Relaxed surfaces of Br19Cs18 (P2/m)

Miller indices refer to the conventional cell with roughly a = 6.0 Å, b = 12.9 Å, c = 40.2 Å, beta = 91.5°. A slab's termination, or an adsorbate's site, needn't be the most stable one. Unless it was free, the lattice is the bulk crystal's, which may come from another functional.

A (12-5) slab (114 Br and 108 Cs atoms), relaxed in r2SCAN+rVV10 with the first 82 atoms held:
222
Lattice="17.5422 0 0 -1.879 45.1646 0 0 0 28.1088" pbc="T T F"
Cs 4.04 43.71 11.935
Br 11.784 19.019 11.955
Cs 10.212 15.669 12.063
Br -1.494 36.098 12.064
Br 8.64 12.32 12.17
Cs 14.496 32.75 12.197
Cs 7.068 8.971 12.278
Br 12.9 29.407 12.277
Br 5.497 5.618 12.387
Cs 11.329 26.055 12.386
Cs 3.901 2.275 12.467
Br 9.757 22.705 12.494
Cs 8.185 19.356 12.601
Br 0.469 44.092 12.599
Br 6.613 16.006 12.709
Cs 12.478 36.48 12.729
Cs 5.041 12.657 12.817
Br 10.871 33.132 12.797
Br 3.469 9.304 12.926
Cs 9.303 29.75 12.922
Cs 1.899 5.953 13.037
Br 7.731 26.394 13.032
Br 0.316 2.601 13.136
Cs 6.157 23.044 13.139
Br 4.585 19.695 13.246
Cs 14.411 44.438 13.247
Br 6.736 41.729 13.331
Cs 3.013 16.345 13.354
Cs 7.25 33.406 13.449
Br 1.441 12.995 13.462
Br 8.778 36.713 13.47
Cs -0.13 9.647 13.57
Br 5.7 30.072 13.572
Br 15.838 6.304 13.672
Cs 4.129 26.728 13.679
Cs 14.266 2.935 13.794
Br 2.557 23.38 13.785
Cs 0.986 20.032 13.893
Br 10.816 44.77 13.894
Br -0.586 16.682 14
Cs 5.207 37.125 13.961
Cs 15.384 13.333 14.108
Br 3.666 33.769 14.098
Br 13.814 9.984 14.217
Cs 2.102 30.418 14.215
Cs 12.24 6.636 14.323
Br 0.528 27.069 14.321
Br 10.676 3.284 14.441
Cs 16.5 23.72 14.43
Br 14.928 20.371 14.538
Cs 13.356 17.021 14.646
Br 1.646 37.448 14.644
Cs 7.256 45.093 14.577
Cs 0.075 34.119 14.745
Br 11.785 13.673 14.753
Cs 10.212 10.325 14.86
Br 16.046 30.749 14.866
Br 8.642 6.981 14.967
Cs 14.472 27.406 14.969
Br 5.564 0.34 15.068
Cs 7.092 3.647 15.089
Br 12.901 24.058 15.076
Cs 11.329 20.708 15.184
Br 5.727 40.489 15.207
Br 9.757 17.358 15.292
Cs 15.594 37.78 15.291
Cs 8.185 14.009 15.4
Br 14.025 34.452 15.403
Br 6.611 10.659 15.506
Cs 12.443 31.1 15.502
Cs 5.039 7.303 15.617
Br 10.873 27.749 15.612
Br 3.471 3.921 15.741
Cs 9.301 24.396 15.722
Cs 1.863 0.573 15.809
Br 7.729 21.047 15.83
Cs 6.157 17.697 15.937
Br 11.993 38.125 15.939
Br 4.585 14.348 16.044
Cs 10.441 34.778 16.071
Cs 3.013 10.998 16.152
Br 8.845 31.435 16.151
Br 1.9 33.728 8.206
Cs 10.792 6.137 8.324
Cs 0.711 30.382 8.301
Br -0.764 27.014 8.379
Br 9.325 3.042 8.488
Cs 15.22 23.675 8.518
Cs 5.799 44.748 8.47
Br 13.694 20.338 8.59
Cs 12.108 17.046 8.746
Br 10.556 13.695 8.802
Cs 16.024 34.348 8.883
Br 7.525 7.111 9.036
Cs 8.886 10.556 8.993
Br 14.814 30.963 8.963
Cs 13.328 27.608 9.086
Br 4.092 41.789 9.082
Cs 5.918 3.733 9.213
Br 11.775 24.259 9.16
Br 4.321 0.507 9.274
Cs 10.229 20.941 9.303
Br 8.647 17.579 9.369
Cs 7.064 14.315 9.53
Cs 0.746 42.264 9.537
Br 5.473 10.888 9.59
Cs 11.282 31.384 9.636
Br 12.542 34.742 9.578
Br 10.502 39.664 9.623
Cs 3.936 7.566 9.733
Br 9.759 28.013 9.712
Br 2.37 4.248 9.815
Cs 8.216 24.682 9.842
Cs 0.791 0.866 9.93
Br 6.65 21.326 9.911
Cs 8.969 35.093 10.005
Br 3.511 14.627 10.109
Cs 5.07 18.014 10.069
Br 14.828 42.809 10.138
Br 7.71 31.736 10.244
Br 0.377 7.94 10.333
Cs 1.928 11.334 10.289
Cs 6.202 28.42 10.386
Cs 16.39 4.606 10.488
Br 4.655 25.07 10.457
Br 14.775 1.322 10.607
Br 1.522 18.389 10.643
Cs 3.096 21.743 10.604
Cs 4.108 32.27 10.711
Cs 11.334 43.048 10.713
Cs -0.033 15.08 10.839
Br 15.91 11.692 10.853
Br 2.629 28.863 10.923
Br 5.599 35.497 10.933
Br 12.783 5.085 11.007
Cs 1.092 25.551 11.037
Cs 14.451 8.43 11.075
Br -0.478 22.176 11.138
Cs 11.224 1.715 11.173
Br 7.798 43.648 11.16
Br 10.8 8.632 11.285
Br 13.914 15.467 11.343
Cs 15.51 18.866 11.279
Cs 2.008 35.68 11.286
Cs 12.368 12.194 11.476
Br 9.611 38.38 11.514
Cs -1.078 29.004 11.632
Br 0.444 32.338 11.575
Br 14.904 25.66 11.741
Cs 9.05 5.217 11.785
Cs 13.346 22.334 11.862
Br 7.481 1.886 11.966
Br 1.466 7.655 16.247
Cs 7.284 28.113 16.241
Cs -0.032 4.357 16.327
Br 5.717 24.797 16.361
Br 2.588 18.094 16.534
Cs 4.142 21.428 16.471
Br 15.925 0.994 16.583
Br 6.746 35.032 16.717
Cs 8.232 38.261 16.744
Cs 5.118 31.588 16.824
Cs 12.39 1.223 16.949
Br 16.859 11.158 16.864
Cs 15.317 7.836 16.985
Br 3.567 28.293 16.964
Cs 0.832 14.676 17.099
Cs 1.99 24.912 17.057
Br 2.882 43.866 17.051
Br 13.822 4.465 17.154
Br 0.432 21.617 17.157
Cs 3.095 35.372 17.247
Br 14.763 14.906 17.277
Cs 16.407 18.209 17.313
Br 4.73 38.769 17.327
Cs 13.294 11.648 17.427
Br 11.741 8.261 17.511
Cs -0.012 28.699 17.509
Br 1.567 32.064 17.459
Cs 10.221 4.979 17.649
Br 8.924 1.6 17.733
Cs 14.398 22.014 17.733
Br 15.962 25.384 17.653
Cs 1.159 39.203 17.737
Br 12.812 18.71 17.851
Cs 11.278 15.397 17.972
Cs 15.567 32.436 18.039
Br -0.405 35.831 17.969
Br 9.748 11.99 18.052
Cs 8.169 8.72 18.177
Br 13.975 29.137 18.195
Br 6.694 5.322 18.292
Cs 12.406 25.769 18.267
Br 10.839 22.449 18.405
Br 15.206 39.516 18.406
Cs 5.408 1.985 18.476
Cs 9.261 19.107 18.494
Br 7.728 15.752 18.613
Cs 13.617 36.141 18.601
Cs 6.18 12.457 18.703
Br 11.98 32.887 18.745
Br 4.639 9.026 18.817
Cs 10.399 29.515 18.806
Cs 11.9 39.932 18.816
Cs 3.117 5.747 18.916
Br 8.846 26.214 18.948
Br 1.861 2.37 18.996
Cs 7.261 22.87 19.021
Br 2.044 42.57 18.97
Br 5.727 19.545 19.156
Cs 4.108 16.212 19.252
Br 10.145 36.862 19.331
Br 2.761 12.777 19.382
Cs 8.529 33.442 19.365
Cs 1.181 9.659 19.505
Br 6.944 30.17 19.525
Br 17.187 6.265 19.608
Cs 5.408 26.827 19.603
Cs 16.074 2.969 19.671
Br 3.833 23.542 19.752
Cs 2.295 20.24 19.86
Br 0.799 17.079 20.001

A (12-5) slab (114 Br and 108 Cs atoms), relaxed in r2SCAN+rVV10 with the first 82 atoms held:
222
Lattice="17.5422 0 0 -1.879 45.1646 0 0 0 27.8958" pbc="T T F"
Cs 1.191 28.452 11.849
Cs 11.295 4.629 11.937
Br 12.903 7.977 11.869
Br -0.381 25.102 11.957
Cs 15.589 21.753 12.064
Br 3.883 42.181 12.066
Br 14.017 18.404 12.172
Cs 2.331 38.834 12.198
Cs 12.445 15.054 12.28
Br 0.735 35.491 12.278
Br 10.873 11.702 12.389
Cs -0.837 32.138 12.388
Cs 9.277 8.358 12.469
Br 15.134 28.788 12.496
Br 7.725 5.011 12.601
Cs 13.561 25.44 12.603
Br 11.989 22.09 12.711
Cs 0.313 42.564 12.731
Cs 10.417 18.74 12.818
Br -1.295 39.216 12.799
Br 8.846 15.387 12.928
Cs 14.679 35.834 12.923
Cs 7.275 12.036 13.039
Br 13.107 32.478 13.034
Br 5.693 8.685 13.138
Cs 11.534 29.128 13.14
Cs 4.124 5.357 13.249
Br 9.962 25.778 13.248
Br 13.991 2.648 13.333
Cs 8.39 22.429 13.356
Br 6.818 19.079 13.464
Cs 12.626 39.49 13.451
Br 14.155 42.797 13.472
Cs 5.246 15.73 13.572
Br 11.077 36.155 13.574
Br 3.672 12.388 13.674
Cs 9.506 32.812 13.68
Cs 2.101 9.018 13.795
Br 7.934 29.464 13.787
Br 0.53 5.689 13.896
Cs 6.362 26.116 13.894
Br 4.79 22.766 14.002
Cs 10.584 43.208 13.963
Cs 3.219 19.416 14.11
Br 9.043 39.852 14.099
Br 1.648 16.068 14.219
Cs 7.479 36.501 14.217
Cs 0.074 12.719 14.325
Br 5.905 33.153 14.323
Br 16.052 9.368 14.442
Cs 4.334 29.804 14.432
Br 2.763 26.454 14.54
Cs 14.512 6.012 14.579
Cs 1.191 23.105 14.648
Br 7.023 43.532 14.646
Cs 5.452 40.202 14.746
Br -0.381 19.756 14.755
Cs 15.589 16.409 14.862
Br 3.881 36.833 14.868
Br 14.019 13.065 14.968
Cs 2.307 33.49 14.97
Br 10.94 6.424 15.07
Cs 12.469 9.731 15.091
Br 0.735 30.141 15.078
Br 12.983 1.408 15.209
Cs -0.837 26.792 15.186
Br 15.133 23.442 15.294
Cs 3.429 43.863 15.293
Cs 13.561 20.093 15.401
Br 1.86 40.535 15.404
Br 11.988 16.742 15.508
Cs 0.278 37.184 15.503
Cs 10.416 13.387 15.619
Br -1.293 33.833 15.614
Br 8.848 10.005 15.743
Cs 14.678 30.48 15.724
Cs 7.24 6.657 15.811
Br 13.106 27.13 15.831
Cs 11.534 23.781 15.939
Br -0.172 44.209 15.941
Br 9.962 20.432 16.046
Cs 15.818 40.862 16.073
Cs 1.787 18.973 8.121
Br 0.351 15.86 8.234
Br 7.278 39.823 8.208
Cs 6.09 36.484 8.306
Cs 16.314 12.538 8.371
Br 4.619 33.11 8.38
Cs 13.093 5.81 8.531
Br 14.774 9.3 8.49
Cs 3.07 29.817 8.523
Br 1.528 26.469 8.583
Br 16.043 19.894 8.818
Cs -0.144 23.344 8.778
Cs 3.858 40.443 8.886
Br 11.384 2.809 9.029
Cs 14.45 16.544 8.985
Br 2.648 37.053 8.962
Br 12.9 13.241 9.061
Cs 1.163 33.718 9.089
Cs 11.335 9.866 9.182
Br -0.393 30.353 9.15
Br 9.697 6.638 9.283
Cs 15.58 27.097 9.317
Br 13.988 23.665 9.375
Cs 8.031 3.243 9.495
Cs 12.453 20.351 9.522
Br 0.224 0.595 9.637
Br 10.905 17.001 9.589
Cs -0.886 37.479 9.641
Br 0.376 40.829 9.577
Cs 9.345 13.647 9.729
Br 15.136 34.1 9.711
Br 7.751 10.363 9.826
Cs 6.169 6.973 9.929
Br 12.028 27.405 9.896
Cs 13.579 30.796 9.856
Cs 14.344 41.187 10.011
Br 4.559 3.745 10.131
Br 8.898 20.712 10.11
Cs 10.445 24.118 10.076
Br 13.087 37.823 10.243
Cs 7.376 17.382 10.285
Br 5.768 14.082 10.352
Br 10.03 31.16 10.435
Cs 11.574 34.517 10.393
Cs 4.214 10.72 10.476
Br 2.625 7.416 10.616
Br 6.887 24.466 10.639
Cs 8.482 27.858 10.626
Cs 1.059 3.99 10.701
Cs 9.484 38.361 10.715
Br 3.764 17.857 10.781
Cs 5.432 21.205 10.87
Br 8.004 34.951 10.918
Br 10.974 41.585 10.932
Cs 2.206 14.502 10.96
Cs 16.613 7.834 11.134
Br 0.635 11.174 11.056
Br 1.78 21.415 11.059
Br 4.891 28.241 11.125
Cs 6.474 31.645 11.054
Br 15.068 4.566 11.183
Cs 3.345 24.976 11.261
Cs 7.383 41.77 11.292
Br 14.993 44.47 11.522
Br 16.037 14.664 11.64
Cs 0.035 18.009 11.58
Cs 4.303 35.097 11.641
Br 5.82 38.425 11.573
Cs 14.45 11.303 11.737
Br 2.738 31.746 11.727
Cs 8.418 17.135 16.159
Cs 12.659 34.203 16.249
Br 14.233 37.591 16.168
Cs 5.346 10.449 16.315
Br 6.85 13.788 16.257
Br 11.108 30.876 16.324
Br 3.766 7.099 16.601
Br 7.825 23.947 16.638
Br 12.121 41.135 16.715
Cs 13.611 44.354 16.744
Br 4.689 17.269 16.842
Cs 6.256 20.62 16.764
Cs 10.501 37.691 16.827
Cs 0.224 7.315 16.943
Cs 9.347 27.454 16.88
Br 8.955 34.399 16.949
Cs 3.144 13.905 16.971
Br 10.137 4.788 17.06
Br 5.735 27.685 17.066
Cs 7.382 30.985 17.097
Br 1.661 10.561 17.179
Cs 4.26 24.421 17.215
Br 2.679 21.03 17.301
Cs 8.474 41.46 17.252
Br 10.106 44.852 17.337
Cs 1.115 17.726 17.426
Br -0.416 14.377 17.535
Cs 5.38 34.783 17.516
Br 6.945 38.157 17.457
Cs 15.597 11.072 17.628
Br 3.787 31.491 17.64
Cs 8.42 0.126 17.734
Br 14.296 7.7 17.739
Br 0.714 24.768 17.839
Cs 2.252 28.172 17.757
Cs -0.884 21.486 17.969
Cs 3.405 38.525 18.043
Br 4.973 41.924 17.97
Br 15.119 18.098 18.067
Cs 13.55 14.799 18.162
Br 1.812 35.233 18.191
Br 12.059 11.428 18.304
Cs 0.238 31.88 18.277
Br 4.927 0.456 18.397
Br 16.243 28.533 18.402
Cs 10.784 8.075 18.474
Cs 14.691 25.232 18.491
Br 13.12 21.802 18.607
Cs 1.453 42.239 18.603
Cs 11.533 18.543 18.715
Cs 1.622 0.876 18.8
Br 10 15.179 18.832
Cs 15.779 35.635 18.807
Br -0.175 38.992 18.754
Cs 8.492 11.85 18.91
Br 14.246 32.329 18.944
Br 9.297 3.5 18.98
Br 7.24 8.488 19.004
Cs 12.623 28.986 19.037
Br 11.268 25.557 19.166
Cs 9.657 22.443 19.287
Br 15.53 42.983 19.343
Br 8.056 19.063 19.399
Cs 13.92 39.587 19.386
Cs 6.556 15.792 19.486
Br 12.348 36.34 19.542
Br 5.032 12.412 19.619
Cs 10.816 33.019 19.645
Cs 3.914 9.093 19.676
Br 9.316 29.865 19.789

A (121) slab (114 Br and 108 Cs atoms), relaxed in r2SCAN+rVV10 with the first 80 atoms held:
222
Lattice="17.5422 0 0 4.9099 40.3638 0 0 0 29.3752" pbc="T T F"
Cs 3.218 19.717 12.357
Br 6.818 25.801 12.426
Cs 1.167 4.492 12.525
Cs 10.441 31.856 12.515
Br 4.79 10.547 12.613
Cs 8.39 16.631 12.683
Br 11.989 22.708 12.752
Cs 15.589 28.787 12.821
Cs 6.401 1.359 12.899
Br 9.963 7.474 12.944
Br 19.189 34.86 12.886
Cs 13.561 13.543 13.01
Br 17.161 19.622 13.079
Cs 3.218 25.7 13.149
Br 6.816 31.822 13.225
Br 15.125 4.374 13.26
Cs 18.733 10.457 13.337
Br 4.79 16.535 13.406
Br 2.83 1.413 13.537
Cs 8.39 22.614 13.475
Br 11.991 28.683 13.544
Cs 15.594 34.759 13.606
Cs 6.361 7.362 13.661
Br 9.962 13.449 13.732
Cs 13.561 19.526 13.802
Br 17.163 25.605 13.872
Cs 20.737 31.671 13.916
Cs 11.533 4.267 13.989
Br 15.135 10.36 14.061
Cs 18.733 16.44 14.128
Br 4.79 22.518 14.198
Cs 16.672 1.176 14.277
Cs 8.388 28.604 14.266
Br 11.993 34.669 14.334
Br 6.736 39.116 14.278
Br 2.763 7.271 14.385
Cs 6.362 13.352 14.455
Br 9.962 19.431 14.524
Cs 13.561 25.506 14.593
Br 7.942 4.181 14.72
Br 17.153 31.594 14.655
Cs 11.534 10.269 14.782
Br 15.133 16.343 14.851
Cs 18.733 22.423 14.92
Br 13.102 1.106 15.041
Br 4.79 28.503 14.99
Cs 16.707 7.171 15.109
Cs 8.423 34.598 15.098
Br 5.727 37.022 15.097
Br 2.763 13.257 15.178
Cs 6.362 19.335 15.247
Br 9.96 25.415 15.315
Cs 13.563 31.507 15.386
Cs 4.358 4.104 15.459
Br 7.933 10.169 15.503
Cs 11.534 16.249 15.574
Br 15.134 22.325 15.643
Cs 18.735 28.412 15.715
Cs 9.501 1.015 15.769
Br 13.104 7.092 15.831
Br 4.723 34.362 15.838
Cs 16.706 13.16 15.9
Br 2.763 19.24 15.969
Cs 6.362 25.317 16.038
Br 0.737 3.952 16.15
Br 9.97 31.401 16.115
Cs 4.334 10.075 16.227
Br 7.934 16.152 16.296
Cs 11.534 22.232 16.365
Br 15.132 28.301 16.432
Br 5.906 0.914 16.489
Cs 18.694 34.416 16.476
Cs 9.506 6.988 16.554
Br 13.106 13.067 16.623
Cs 16.705 19.144 16.692
Br 20.305 25.227 16.762
Cs 6.386 31.283 16.85
Cs 14.654 3.918 16.861
Br 18.277 9.974 16.949
Cs 4.335 16.057 17.019
Cs 5.137 5.188 8.279
Br 8.902 11.08 8.321
Cs 12.478 17.147 8.47
Br 16.102 23.231 8.461
Cs 19.635 29.284 8.605
Br 14.062 7.957 8.676
Cs 10.033 1.462 8.821
Cs 17.696 14.048 8.787
Br 3.773 20.156 8.802
Br 5.329 35.609 8.784
Br 1.812 4.902 8.947
Cs 7.352 26.222 8.937
Br 6.775 2.31 9.049
Cs 5.552 11.052 9.035
Br 10.793 32.318 8.973
Br 9.104 17.117 9.077
Cs 10.635 8.183 9.193
Cs 12.75 23.187 9.17
Br 16.259 29.25 9.21
Br 14.236 14.223 9.273
Cs 17.882 20.36 9.336
Cs 7.314 32.728 9.313
Br 3.893 26.386 9.42
Cs 19.52 35.284 9.367
Cs 15.795 5.05 9.508
Br 1.898 11.127 9.585
Cs 5.533 17.279 9.661
Br 9.09 23.296 9.735
Cs 12.675 29.447 9.783
Cs 2.861 1.553 9.965
Br 6.785 7.771 9.964
Cs 10.377 13.772 9.991
Br 10.68 39.58 10.005
Br 11.838 4.384 10.076
Br 14.004 19.884 10.069
Cs 17.561 25.928 10.133
Br 16.034 35.305 10.077
Br 21.146 32.026 10.182
Cs 15.534 10.68 10.284
Br 19.184 16.803 10.36
Cs 5.212 22.863 10.433
Br 8.833 28.96 10.517
Cs 12.479 34.94 10.494
Br 16.912 1.738 10.721
Cs 3.063 7.809 10.794
Br 6.738 13.885 10.82
Br 9.73 37.427 10.816
Cs 10.292 19.969 10.91
Br 13.926 26.036 10.954
Cs 17.441 32.096 11.056
Cs 8.405 4.716 11.244
Br 12.044 10.763 11.277
Cs 15.649 16.855 11.387
Br 19.247 22.934 11.42
Cs 5.306 29.041 11.519
Cs 13.506 1.613 11.632
Br 17.168 7.684 11.603
Br 8.769 35.046 11.62
Cs 3.268 13.767 11.715
Br 4.78 4.549 11.832
Br 6.85 19.853 11.758
Cs 8.438 10.645 11.903
Cs 10.463 25.928 11.854
Br 14.02 31.959 11.919
Br 12.026 16.721 11.972
Cs 15.636 22.794 12.036
Br 19.215 28.859 12.112
Br 9.906 1.397 12.211
Cs 13.553 7.519 12.197
Cs 5.157 34.981 12.177
Br 17.167 13.602 12.265
Br 7.929 22.173 17.11
Cs 2.396 0.793 17.198
Cs 11.543 28.256 17.179
Br 15.189 34.378 17.164
Br 5.88 6.916 17.263
Cs 9.459 12.981 17.339
Br 13.069 19.054 17.403
Br 11.075 3.815 17.456
Cs 14.633 9.846 17.522
Cs 16.657 25.129 17.472
Br 20.315 31.225 17.543
Br 18.245 15.921 17.617
Cs 4.285 22.007 17.66
Cs 11.589 34.162 17.743
Br 16.326 0.728 17.755
Br 7.928 28.091 17.772
Cs 2.247 6.734 17.857
Br 5.848 12.841 17.955
Cs 9.446 18.919 17.988
Br 13.051 25.012 18.098
Cs 16.69 31.059 18.132
Cs 7.654 3.678 18.319
Br 11.169 9.739 18.421
Cs 14.803 15.806 18.465
Br 18.357 21.889 18.555
Cs 4.49 27.966 18.582
Br 20.275 38.711 18.56
Br 8.183 34.036 18.654
Cs 12.616 0.835 18.881
Br 16.262 6.815 18.859
Cs 2.341 12.912 18.942
Br 5.911 18.971 19.015
Cs 9.561 25.095 19.091
Br 3.949 3.748 19.193
Cs 7.534 9.846 19.242
Br 9.061 0.469 19.298
Br 11.091 15.891 19.306
Br 13.257 31.39 19.299
Cs 14.718 22.003 19.384
Br 18.31 28.003 19.411
Cs 4.692 34.221 19.411
Br 19.325 36.558 19.371
Cs 12.42 6.328 19.592
Br 16.005 12.478 19.641
Cs 19.562 18.495 19.715
Br 5.655 24.648 19.79
Cs 9.3 30.724 19.867
Cs 5.575 0.491 20.009
Br 3.66 9.388 19.955
Cs 7.213 15.414 20.039
Cs 17.781 3.047 20.062
Br 10.859 21.552 20.102
Br 8.837 6.525 20.165
Cs 12.345 12.588 20.205
Cs 14.46 27.592 20.182
Br 15.992 18.657 20.298
Cs 19.543 24.723 20.34
Br 18.32 33.465 20.326
Br 14.302 3.457 20.402
Cs 17.743 9.552 20.438
Br 5.741 30.873 20.429
Br 2.224 0.165 20.592
Br 3.78 15.618 20.573
Cs 7.399 21.726 20.588
Cs 15.062 34.313 20.554
Br 11.033 27.817 20.699
Cs 5.46 6.491 20.771
Br 8.993 12.543 20.914
Cs 12.617 18.627 20.906
Br 16.193 24.695 21.055
Cs 19.958 30.587 21.096

A (12-2) slab (114 Br and 108 Cs atoms), relaxed in r2SCAN+rVV10 with the first 112 atoms held:
222
Lattice="17.5422 0 0 -7.2556 40.7728 0 0 0 31.37" pbc="T T F"
Cs 10.417 29.118 12.449
Br -1.499 13.751 12.482
Br 3.674 16.855 12.619
Cs -1.953 32.219 12.585
Cs 3.195 35.302 12.703
Cs 14.512 4.57 12.824
Br 8.845 19.954 12.756
Cs 2.101 7.675 12.93
Br -3.525 23.056 12.892
Cs 8.423 38.453 12.889
Br 1.647 26.156 13.029
Cs 7.275 10.784 13.065
Cs 12.445 13.893 13.198
Br 6.818 29.263 13.164
Cs 0.074 16.993 13.335
Br -5.551 32.351 13.304
Br 10.94 4.825 13.412
Br -0.389 35.465 13.428
Cs 5.246 20.095 13.471
Cs 10.417 23.196 13.607
Br 16.052 7.826 13.65
Cs -1.953 26.298 13.743
Br 4.723 38.465 13.666
Br 3.672 10.939 13.774
Br 8.846 14.027 13.915
Cs 3.218 29.398 13.88
Br 14.017 17.134 14.049
Cs 8.388 32.507 14.013
Cs -3.98 35.615 14.148
Cs 7.24 4.837 14.189
Br 1.646 20.234 14.186
Br 6.818 23.336 14.322
Cs 1.152 38.72 14.254
Cs 12.469 7.989 14.375
Cs 0.074 11.071 14.493
Br 11.989 26.436 14.459
Cs 5.246 14.173 14.629
Br -0.38 29.539 14.596
Br 4.79 32.642 14.731
Cs 10.417 17.272 14.765
Br 3.67 5.014 14.935
Cs -1.953 20.375 14.901
Br 9.97 35.747 14.873
Br 9.936 2.54 14.962
Cs 3.218 23.475 15.038
Br -2.409 38.835 15.001
Br 8.848 8.065 15.078
Br 14.019 11.219 15.208
Cs 8.39 26.578 15.174
Br 1.648 14.311 15.346
Cs -3.981 29.675 15.311
Cs 1.192 32.787 15.447
Br 6.818 17.413 15.481
Br 11.989 20.514 15.617
Cs 6.386 35.87 15.607
Cs 0.069 5.161 15.654
Cs -6.003 38.969 15.716
Cs 5.222 8.26 15.763
Br -0.381 23.616 15.753
Cs 10.416 11.343 15.923
Br 4.79 26.717 15.889
Br 9.96 29.819 16.024
Cs -1.953 14.455 16.059
Cs 3.219 17.552 16.196
Br -2.411 32.91 16.162
Cs 8.39 20.654 16.332
Br 2.761 36.064 16.292
Br 8.928 0.817 16.408
Br 14.017 5.294 16.369
Br 7.938 39.116 16.435
Br 1.638 8.382 16.496
Cs -3.981 23.755 16.469
Br 6.818 11.487 16.639
Cs 1.191 26.857 16.605
Cs 6.362 29.957 16.741
Br 11.988 14.59 16.774
Br -0.381 17.694 16.911
Cs 11.534 33.058 16.877
Br 4.79 20.794 17.048
Cs -0.861 36.141 16.995
Cs 10.456 5.409 17.116
Cs 15.588 8.514 17.222
Br 9.962 23.896 17.184
Cs 4.368 39.293 17.181
Br -2.409 26.995 17.321
Cs 3.22 11.623 17.357
Cs 8.39 14.732 17.49
Br 2.763 30.103 17.455
Cs 13.561 17.832 17.627
Br 7.936 33.191 17.596
Br 6.885 5.664 17.704
Br -4.444 36.304 17.72
Cs 1.191 20.934 17.763
Br 11.997 8.665 17.942
Cs 6.362 24.035 17.899
Cs 11.534 27.137 18.035
Br 0.668 39.305 17.958
Br -0.383 11.778 18.066
Br 4.79 14.866 18.206
Cs -0.837 30.237 18.172
Br 9.962 17.974 18.341
Cs 4.333 33.346 18.305
Cs 9.507 36.455 18.44
Cs 3.185 5.676 18.481
Br -2.409 21.073 18.478
Cs -2.904 39.56 18.546
Br 2.763 24.175 18.614
Cs 8.414 8.828 18.667
Cs 13.561 11.911 18.785
Br 7.934 27.275 18.751
Cs 1.191 15.012 18.921
Br -4.435 30.379 18.888
Br 2.715 12.821 8.22
Br 7.863 16.003 8.337
Cs -0.625 13.05 8.867
Cs 4.396 15.798 8.866
Cs 11.475 9.981 8.957
Cs 9.24 19.021 9.147
Br 2.594 7.08 9.373
Br 8.091 10.087 9.494
Br 13.196 13.008 9.527
Br 8.631 37.829 9.467
Br 0.631 16.274 9.768
Cs 5.36 37.751 9.767
Cs 4.359 10.14 9.855
Br 5.746 19.376 9.905
Cs 0.113 34.933 9.938
Cs -0.746 7.101 10.049
Br 10.789 22.276 9.965
Cs 9.316 13.459 10.173
Cs 14.619 16.379 10.474
Br 8.968 31.791 10.529
Br -3.201 34.939 10.548
Cs 2.215 19.402 10.574
Br 13.638 1.571 10.732
Br 13.047 7.285 10.686
Cs 7.291 22.53 10.741
Br 1.697 38.003 10.712
Cs 12.235 25.416 10.807
Br 7.386 3.884 10.859
Br 0.428 10.36 10.936
Cs 10.493 35.057 10.936
Cs 0.13 28.793 11.14
Cs 5.669 31.922 11.127
Cs 10.118 2.038 11.218
Cs 3.886 4.524 11.227
Br 5.808 13.447 11.186
Br 11.051 16.671 11.209
Cs 9.093 7.235 11.296
Br -1.421 19.679 11.334
Br 3.674 22.816 11.468
Br -3.296 28.637 11.489
Br 1.739 32.008 11.475
Cs -2.348 38.252 11.485
Br 8.828 25.807 11.599
Cs 2.22 13.545 11.725
Cs 14.54 10.52 11.779
Cs 7.268 16.686 11.857
Cs 12.538 19.916 12.011
Br 6.581 35.236 11.98
Br 0.366 4.449 12.138
Cs 0.124 22.794 12.225
Br 5.52 40.515 12.219
Br 5.735 7.537 12.333
Br -5.632 38.238 12.302
Br 10.926 10.626 12.42
Cs 5.343 25.944 12.388
Br 0.682 33.503 18.95
Cs 6.265 18.186 18.982
Br 5.873 36.593 19.037
Br -0.302 5.891 19.068
Cs 11.484 21.336 19.144
Br 6.088 3.615 19.151
Br -6.3 39.68 19.232
Br 5.027 8.893 19.39
Cs -0.93 24.213 19.359
Cs 4.34 27.444 19.513
Cs 9.388 30.584 19.645
Cs -2.932 33.61 19.591
Br 2.78 18.323 19.771
Cs 13.956 5.878 19.885
Br 9.869 12.122 19.895
Br -2.638 15.493 19.881
Br 7.934 21.314 19.902
Br 13.029 24.45 20.036
Cs 2.515 36.895 20.074
Cs 7.722 39.606 20.143
Cs 8.746 1.319 20.152
Cs 5.939 12.207 20.243
Cs 11.478 15.336 20.23
Br 0.557 27.459 20.161
Br 5.8 30.683 20.184
Cs 1.115 9.072 20.434
Br 11.18 33.77 20.434
Br 4.222 40.245 20.511
Br 5.225 1.786 20.638
Cs -0.627 18.714 20.563
Cs 4.317 21.6 20.629
Br 9.911 6.126 20.658
Br -1.439 36.845 20.684
Br 14.809 9.19 20.822
Br 2.64 12.338 20.84
Cs 9.393 24.728 20.796
Cs -3.011 27.75 20.896
Cs 2.292 30.67 21.197
Cs -5.188 37.029 21.321
Cs 11.495 9.196 21.432
Br 0.819 21.854 21.405
Br 5.862 24.754 21.465
Cs 7.249 33.989 21.515
Cs 6.248 6.379 21.603
Br 10.978 27.856 21.602
Br -1.588 31.122 21.843
Br 2.977 6.301 21.903
Br 3.517 34.042 21.876
Br 9.014 37.05 21.997
Cs 2.368 25.108 22.223
Cs 0.133 34.149 22.413
Cs 7.212 28.332 22.504
Cs -5.309 31.079 22.503
Br 3.745 28.127 23.033
Br 8.893 31.309 23.149
